Relaxed structures from a DFT study of Y on Mg's site in MgO (Fm-3m)

They can include metastable forms and reference structures, such as a clean host or a free molecule. Learned potentials proposed many of the starting structures, and made any amorphous part.

A periodic cell (Mg79O80Y, charge +1), relaxed in HSE06:
160
Lattice="4.2019 8.4039 -8.4039 8.4039 8.4039 4.2019 8.4039 -8.4039 4.2019" pbc="T T T"
O 6.296 6.308 -6.308
O 8.414 8.404 -6.294
Mg 4.201 6.244 -6.244
Mg 6.36 8.404 -6.243
O 8.392 2.109 -4.204
Mg 10.445 2.161 -4.203
O 2.1 4.202 -4.202
Mg 4.201 4.191 -4.19
O 6.299 4.205 -4.202
Mg 8.391 4.214 -4.202
O 10.497 4.215 -4.203
O 4.2 6.296 -4.19
Mg 6.304 6.3 -4.19
O 8.4 6.306 -4.202
Mg 10.503 6.309 -4.201
O 6.308 8.404 -4.19
Mg 8.415 8.404 -4.189
O 10.506 8.404 -4.199
O 8.4 10.503 -4.202
Mg 10.503 10.499 -4.201
O 10.497 12.594 -4.203
Mg 6.302 0 -2.101
O 8.392 0 -2.096
O 2.096 2.096 -2.095
Mg 4.214 2.105 -2.103
O 6.302 2.103 -2.101
Mg 8.391 2.105 -2.099
O 10.509 2.096 -2.107
O 14.7 2.096 -2.106
O 4.201 4.2 -2.098
Mg 6.302 4.202 -2.101
O 8.404 4.2 -2.104
Mg 10.5 4.214 -2.098
O 12.605 4.215 -2.093
Mg 14.709 4.214 -2.097
O 6.302 6.302 -2.101
Mg 8.404 6.301 -2.105
O 10.505 6.305 -2.102
Mg 12.606 6.309 -2.1
O 14.705 6.305 -2.101
Mg 6.302 8.404 -2.101
O 8.406 8.404 -2.102
Mg 10.511 8.404 -2.105
O 12.608 8.404 -2.103
Mg 14.702 8.404 -2.108
Mg 8.404 10.508 -2.105
O 10.505 10.504 -2.102
Mg 12.606 10.499 -2.1
O 14.705 10.504 -2.101
Mg 10.5 12.594 -2.098
O 12.605 12.594 -2.093
Mg 14.709 12.594 -2.097
Mg 10.445 0 -2.043
O 12.604 0 -2.017
Mg 12.604 2.161 -2.042
Mg 6.306 -2.103 0.001
O 8.404 -2.098 -0.003
Mg 10.499 -2.104 0.011
Y 0 0 0
O 2.185 0.001 0.001
Mg 4.237 0 0.003
O 6.304 0 0.002
Mg 8.39 0 0.012
O 10.495 0 0.011
Mg 12.603 0 0.036
O 4.213 2.109 0.002
Mg 6.306 2.104 0.001
O 8.404 2.099 -0.003
Mg 10.499 2.105 0.011
O 12.604 2.109 0.012
Mg 14.708 2.105 0.012
Mg 2.159 2.161 0.001
Mg 4.213 4.214 0
O 6.306 4.205 0
Mg 8.403 4.191 -0.012
O 10.504 4.202 0
Mg 12.605 4.214 0.012
O 14.703 4.2 0
Mg 16.795 4.191 0
Mg 18.849 6.244 -0.001
Mg 6.3 6.3 -0.012
O 8.405 6.296 -0.012
Mg 10.51 6.3 -0.011
O 12.605 6.306 0.003
Mg 14.702 6.301 -0.001
O 16.795 6.296 -0.002
Mg 8.406 8.404 -0.036
O 10.514 8.404 -0.011
Mg 12.618 8.404 -0.012
O 14.705 8.404 -0.002
Mg 16.771 8.404 -0.003
O 18.824 8.404 -0.001
Mg 10.51 10.509 -0.011
O 12.605 10.503 0.003
Mg 14.702 10.508 -0.001
Mg 8.404 6.244 2.042
O 8.404 8.404 2.017
Mg 10.564 8.404 2.043
O 4.201 -4.201 2.101
Mg 6.299 -4.19 2.097
O 8.404 -4.189 2.093
Mg 10.509 -4.19 2.098
Mg 4.213 -2.104 2.107
O 6.304 -2.099 2.101
Mg 8.402 -2.094 2.1
O 10.504 -2.099 2.102
Mg 12.605 -2.103 2.105
Mg 6.306 0 2.108
O 8.401 0 2.103
Mg 10.498 0 2.105
O 12.603 0 2.103
Mg 4.213 2.105 2.107
O 6.304 2.1 2.101
Mg 8.402 2.095 2.1
O 10.504 2.1 2.102
Mg 12.605 2.104 2.105
O 14.706 2.103 2.101
O 4.201 4.202 2.101
Mg 6.299 4.191 2.097
O 8.404 4.19 2.093
Mg 10.509 4.191 2.098
O 12.605 4.205 2.104
Mg 14.706 4.202 2.101
O 16.808 4.205 2.098
O 6.308 6.308 2.106
O 10.499 6.308 2.107
Mg 12.617 6.3 2.099
O 14.706 6.302 2.101
Mg 16.795 6.3 2.103
O 18.913 6.308 2.095
O 12.617 8.404 2.096
O 8.403 -6.218 4.202
Mg 8.403 -4.164 4.202
O 10.512 -4.189 4.203
O 8.403 -2.096 4.202
Mg 10.505 -2.094 4.201
O 12.608 -2.098 4.202
Mg 8.403 0 4.202
O 10.503 0 4.199
Mg 12.594 0 4.189
O 14.701 0 4.19
O 8.403 2.097 4.202
Mg 10.506 2.095 4.201
O 12.608 2.099 4.202
Mg 14.704 2.105 4.19
O 16.809 2.109 4.19
Mg 8.403 4.165 4.202
O 10.512 4.19 4.203
Mg 12.617 4.191 4.202
O 14.709 4.2 4.202
Mg 16.807 4.214 4.19
O 8.403 6.219 4.202
Mg 10.563 6.244 4.203
O 12.617 6.296 4.204
Mg 14.648 0.001 6.243
Mg 16.808 2.161 6.244
Mg 12.594 -2.104 6.297
O 12.595 0 6.294
Mg 12.594 2.105 6.297
O 14.712 2.096 6.308

A periodic cell (Mg79O80Y, charge +1), relaxed in DD-r2SCAN (33.3% exact exchange):
160
Lattice="4.1658 8.3316 -8.3316 8.3316 8.3316 4.1658 8.3316 -8.3316 4.1658" pbc="T T T"
O 6.241 6.254 -6.253
O 8.33 4.166 -6.248
Mg 4.164 6.189 -6.188
Mg 8.342 6.246 -6.242
Mg 6.306 8.332 -6.188
O 8.342 8.332 -6.238
Mg 8.342 10.418 -6.242
Y 12.496 0 -4.165
O 8.318 2.091 -4.167
Mg 10.354 2.143 -4.166
O 12.496 2.173 -4.165
Mg 4.164 4.154 -4.153
O 6.244 4.168 -4.165
Mg 8.318 4.178 -4.165
O 10.405 4.179 -4.166
Mg 12.496 4.205 -4.165
O 4.163 6.241 -4.152
Mg 6.249 6.245 -4.153
O 8.327 6.251 -4.166
Mg 10.412 6.255 -4.164
O 12.496 6.254 -4.165
O 6.253 8.332 -4.152
Mg 8.342 8.332 -4.152
O 10.415 8.332 -4.162
Mg 12.496 8.332 -4.165
O 8.327 10.412 -4.166
Mg 10.412 10.408 -4.164
O 12.496 10.409 -4.165
O 10.405 12.484 -4.166
Mg 12.496 12.458 -4.165
O 12.496 14.49 -4.165
Mg 6.248 0 -2.082
O 8.318 0 -2.076
O 2.077 2.078 -2.076
Mg 4.177 2.086 -2.084
O 6.248 2.084 -2.082
Mg 8.318 2.086 -2.08
O 10.418 2.078 -2.088
O 14.573 2.078 -2.087
O 4.164 4.163 -2.078
Mg 6.247 4.166 -2.082
O 8.331 4.163 -2.086
Mg 10.409 4.178 -2.079
O 12.495 4.179 -2.074
Mg 14.582 4.178 -2.078
O 16.662 4.166 -2.082
O 6.247 6.247 -2.082
Mg 8.331 6.246 -2.086
Mg 16.65 6.246 -2.087
O 10.413 6.25 -2.084
Mg 12.497 6.255 -2.081
O 14.577 6.25 -2.082
O 8.333 8.332 -2.084
Mg 10.42 8.332 -2.086
O 12.499 8.332 -2.084
Mg 14.575 8.332 -2.089
Mg 8.331 10.417 -2.086
O 10.413 10.413 -2.084
Mg 12.497 10.408 -2.081
O 14.578 10.413 -2.082
Mg 16.651 10.418 -2.087
Mg 10.409 12.485 -2.079
O 12.495 12.484 -2.074
Mg 14.582 12.485 -2.078
Mg 10.353 0 -2.024
O 12.495 0 -1.993
Mg 12.495 2.143 -2.023
O 10.413 -4.166 0.001
Mg 6.252 -2.086 0.002
O 8.331 -2.081 -0.002
Mg 10.408 -2.086 0.012
O 2.171 0 0.002
Mg 4.202 0 0.004
O 6.25 0 0.003
Mg 8.318 0 0.013
O 10.404 0 0.012
Mg 12.493 0 0.039
Mg 2.141 2.143 0.002
O 4.177 2.091 0.003
Mg 6.252 2.086 0.002
O 8.331 2.081 -0.002
Mg 10.408 2.086 0.012
O 12.494 2.091 0.014
Mg 14.581 2.086 0.013
Mg 4.177 4.178 0.001
O 6.251 4.168 0.001
Mg 8.331 4.154 -0.011
O 10.413 4.166 0.001
Mg 12.496 4.178 0.013
O 14.576 4.163 0
Mg 16.65 4.154 0.001
Mg 6.246 6.245 -0.011
O 8.332 6.241 -0.012
Mg 10.419 6.246 -0.011
Mg 14.575 6.246 0
O 16.649 6.241 -0.001
Mg 18.686 6.189 0
O 12.495 6.251 0.004
Mg 8.333 8.332 -0.037
O 10.423 8.332 -0.011
Mg 12.509 8.332 -0.011
O 14.577 8.332 -0.002
Mg 16.624 8.332 -0.002
O 18.655 8.332 0
Mg 10.419 10.418 -0.011
O 12.495 10.412 0.004
Mg 14.575 10.417 0
Mg 8.331 6.189 2.024
O 8.331 8.332 1.994
Mg 10.473 8.332 2.025
Mg 6.245 -4.154 2.08
O 8.331 -4.153 2.076
Mg 10.418 -4.154 2.081
O 6.249 -2.081 2.084
Mg 8.33 -2.076 2.082
O 10.413 -2.081 2.085
Mg 12.495 -2.086 2.088
Mg 6.252 0 2.09
O 8.328 0 2.085
Mg 10.407 0 2.088
O 12.494 0 2.086
Mg 14.579 0 2.084
O 6.249 2.081 2.084
Mg 8.33 2.076 2.083
O 10.413 2.081 2.085
Mg 12.496 2.086 2.088
O 14.579 2.084 2.084
Mg 6.245 4.154 2.08
O 8.331 4.153 2.076
Mg 10.418 4.154 2.081
O 12.496 4.168 2.087
Mg 14.579 4.166 2.084
O 16.662 4.168 2.08
Mg 12.508 6.245 2.082
O 14.579 6.247 2.084
Mg 16.65 6.245 2.086
O 6.254 6.254 2.089
O 10.408 6.254 2.09
O 18.75 6.254 2.078
O 12.509 8.332 2.078
O 10.421 -4.153 4.168
Mg 10.415 -2.076 4.166
O 12.5 -2.081 4.167
O 10.412 0 4.164
Mg 12.485 0 4.154
O 14.574 0 4.154
Mg 10.415 2.076 4.166
O 12.5 2.081 4.167
Mg 14.577 2.086 4.154
O 16.664 2.091 4.154
O 10.422 4.153 4.168
Mg 12.509 4.154 4.167
O 14.583 4.163 4.167
Mg 16.662 4.178 4.154
Mg 10.473 6.189 4.168
O 12.509 6.241 4.168
O 12.485 0 6.24
Mg 14.521 0 6.189
Mg 16.663 2.143 6.19
O 14.585 2.078 6.255

A periodic cell (Mg79O80Y, charge +1), relaxed in r2SCAN:
160
Lattice="4.2038 8.4076 -8.4076 8.4076 8.4076 4.2038 8.4076 -8.4076 4.2038" pbc="T T T"
O 8.406 4.204 -6.305
O 6.298 6.311 -6.31
Mg 8.418 6.303 -6.299
O 8.417 8.408 -6.296
Mg 8.418 10.513 -6.299
Mg 4.202 6.247 -6.246
Mg 6.362 8.408 -6.245
Y 12.61 0 -4.203
O 8.394 2.11 -4.205
Mg 10.45 2.161 -4.204
O 12.61 2.191 -4.203
Mg 4.202 4.192 -4.191
O 6.301 4.206 -4.203
Mg 8.394 4.215 -4.203
O 10.5 4.216 -4.204
Mg 12.61 4.243 -4.203
O 4.201 6.298 -4.191
Mg 6.306 6.302 -4.191
O 8.403 6.308 -4.204
Mg 10.507 6.312 -4.202
O 12.61 6.311 -4.203
O 6.31 8.408 -4.191
Mg 8.418 8.408 -4.19
O 10.51 8.408 -4.2
Mg 12.61 8.408 -4.203
O 8.403 10.507 -4.203
Mg 10.507 10.503 -4.202
O 12.61 10.504 -4.203
O 10.5 12.599 -4.204
Mg 12.61 12.572 -4.203
O 12.61 14.624 -4.203
Mg 6.305 0 -2.101
O 8.394 0 -2.096
O 2.096 2.097 -2.095
Mg 4.215 2.105 -2.103
O 6.304 2.103 -2.101
Mg 8.394 2.105 -2.099
O 10.513 2.097 -2.107
O 14.706 2.097 -2.106
O 4.202 4.202 -2.098
Mg 6.305 4.204 -2.101
O 8.407 4.201 -2.104
Mg 10.504 4.216 -2.098
O 12.609 4.216 -2.093
Mg 14.715 4.216 -2.097
O 16.814 4.204 -2.101
O 6.305 6.304 -2.101
Mg 8.407 6.303 -2.105
O 10.509 6.307 -2.102
Mg 12.611 6.312 -2.1
O 14.711 6.307 -2.101
Mg 16.803 6.303 -2.106
O 8.409 8.408 -2.103
Mg 10.515 8.408 -2.105
O 12.613 8.408 -2.103
Mg 14.708 8.408 -2.108
Mg 8.407 10.512 -2.105
O 10.509 10.508 -2.102
Mg 12.611 10.503 -2.1
O 14.711 10.508 -2.101
Mg 16.803 10.513 -2.106
Mg 10.504 12.599 -2.098
O 12.609 12.599 -2.093
Mg 14.715 12.6 -2.097
Mg 10.449 0 -2.043
O 12.609 0 -2.012
Mg 12.609 2.161 -2.042
O 10.508 -4.204 0.001
Mg 6.309 -2.105 0.002
O 8.407 -2.1 -0.002
Mg 10.503 -2.105 0.012
O 2.189 0 0.002
Mg 4.24 0 0.004
O 6.307 0 0.003
Mg 8.394 0 0.012
O 10.499 0 0.012
Mg 12.607 0 0.038
O 4.215 2.11 0.003
Mg 6.309 2.105 0.002
O 8.407 2.1 -0.002
Mg 10.503 2.105 0.012
O 12.609 2.11 0.013
Mg 14.714 2.105 0.013
Mg 2.159 2.161 0.002
Mg 4.215 4.215 0.001
O 6.308 4.206 0.001
Mg 8.406 4.192 -0.011
O 10.508 4.204 0.001
Mg 12.61 4.215 0.013
O 14.709 4.201 0
Mg 16.802 4.192 0.001
Mg 18.857 6.247 0
Mg 6.303 6.302 -0.011
O 8.408 6.298 -0.011
Mg 10.514 6.303 -0.01
O 12.61 6.308 0.004
Mg 14.708 6.303 0
O 16.802 6.298 -0.001
Mg 8.409 8.408 -0.036
O 10.518 8.408 -0.01
Mg 12.623 8.408 -0.011
O 14.71 8.408 -0.002
Mg 16.776 8.408 -0.002
O 18.827 8.408 0
Mg 10.514 10.513 -0.01
O 12.61 10.507 0.004
Mg 14.708 10.512 0
Mg 8.407 6.247 2.044
O 8.407 8.408 2.014
Mg 10.568 8.408 2.045
Mg 6.302 -4.192 2.098
O 8.407 -4.191 2.095
Mg 10.513 -4.192 2.1
O 6.306 -2.1 2.103
Mg 8.406 -2.096 2.101
O 10.508 -2.1 2.104
Mg 12.61 -2.105 2.107
Mg 6.309 0 2.109
O 8.404 0 2.104
Mg 10.502 0 2.107
O 12.608 0 2.105
Mg 14.712 0 2.103
O 6.306 2.1 2.103
Mg 8.406 2.096 2.101
O 10.508 2.1 2.104
Mg 12.609 2.105 2.107
O 14.712 2.103 2.103
Mg 6.302 4.192 2.099
O 8.407 4.191 2.095
Mg 10.513 4.192 2.1
O 12.61 4.206 2.106
Mg 14.712 4.204 2.103
O 16.814 4.206 2.099
O 6.311 6.311 2.108
O 10.503 6.311 2.109
Mg 12.622 6.302 2.101
O 14.712 6.304 2.103
Mg 16.802 6.302 2.105
O 18.921 6.311 2.097
O 12.622 8.408 2.097
O 10.516 -4.191 4.206
Mg 10.51 -2.096 4.204
O 12.613 -2.1 4.205
O 10.507 0 4.202
Mg 12.599 0 4.192
O 14.707 0 4.193
Mg 10.51 2.096 4.204
O 12.613 2.1 4.205
Mg 14.71 2.106 4.193
O 16.816 2.11 4.193
O 10.516 4.191 4.205
Mg 12.622 4.192 4.205
O 14.715 4.202 4.205
Mg 16.814 4.215 4.193
Mg 10.567 6.247 4.205
O 12.622 6.298 4.206
Mg 14.654 0 6.247
Mg 16.815 2.161 6.248
O 12.599 0 6.297
O 14.718 2.097 6.312
